Trigonal Zr5Se7O from first principles

Zr5Se7O was built from Zr5S8 (R-3m; itself a constructed crystal) by replacing S by O, then replacing 87.5% of the O by Se in an ordered pattern.

VASP relaxed the cell in r2SCAN, with PBE PAW potentials (O, Se, Zr_sv), a 520 eV cutoff, Gaussian smearing of 0.1 eV. A copy was also relaxed with PBEsol (Quantum ESPRESSO) and the machine-learned potential MACE-MPA-0.

Computing times, on virtual CPUs of a shared Intel Xeon server
Method | k-points | One run
r2SCAN (VASP) | 6×6×6 | not given
PBEsol (Quantum ESPRESSO) | 6×6×6 | 2.7 min on 8 CPUs
MVS (VASP) | 6×6×6 | not given
MACE-MPA-0 | n/a | under 1 s on 1 CPU
One run is the wall time to compute the 13-atom cell from scratch, at fixed geometry with those k-points, plus any analysis of its bands, orbitals and charges, which differs between methods.

The density of states is a broadened average over interpolated bands, and can be 20% or more from the value at the Fermi level itself.

The crystal is trigonal (R3m). Its primitive cell in fractional coordinates:
a, b, c = 7.708, 7.708, 7.708 Å; α, β, γ = 57.38°, 57.38°, 57.38°
O 0.2065 0.2065 0.2065
Se 0.7607 0.7607 0.7607
Se 0.752 0.2657 0.752
Se 0.2523 0.7373 0.2523
Se 0.752 0.752 0.2657
Se 0.2523 0.2523 0.7373
Se 0.2657 0.752 0.752
Se 0.7373 0.2523 0.2523
Zr 0.0026 0.0026 0.0026
Zr 0.5017 0.5017 0.5017
Zr 0.0147 0.0147 0.4875
Zr 0.4875 0.0147 0.0147
Zr 0.0147 0.4875 0.0147

Formation energy (eV/atom): r2SCAN gives −1.795, PBEsol gives −1.617, MACE-MPA-0 gives −1.554
Volume per atom (Å³): r2SCAN gives 23.41, PBEsol gives 22.48, MACE-MPA-0 gives 23.59
Bulk modulus (GPa): MACE-MPA-0 gives 56
Density of states within 0.4 eV of E_F (states/eV per atom): r2SCAN gives 0.31, PBEsol gives 0.32

It has no band gap in r2SCAN, and the states at the Fermi level are mainly Zr d.

At 0 K, MACE-MPA-0 finds no imaginary vibration at the zone centre.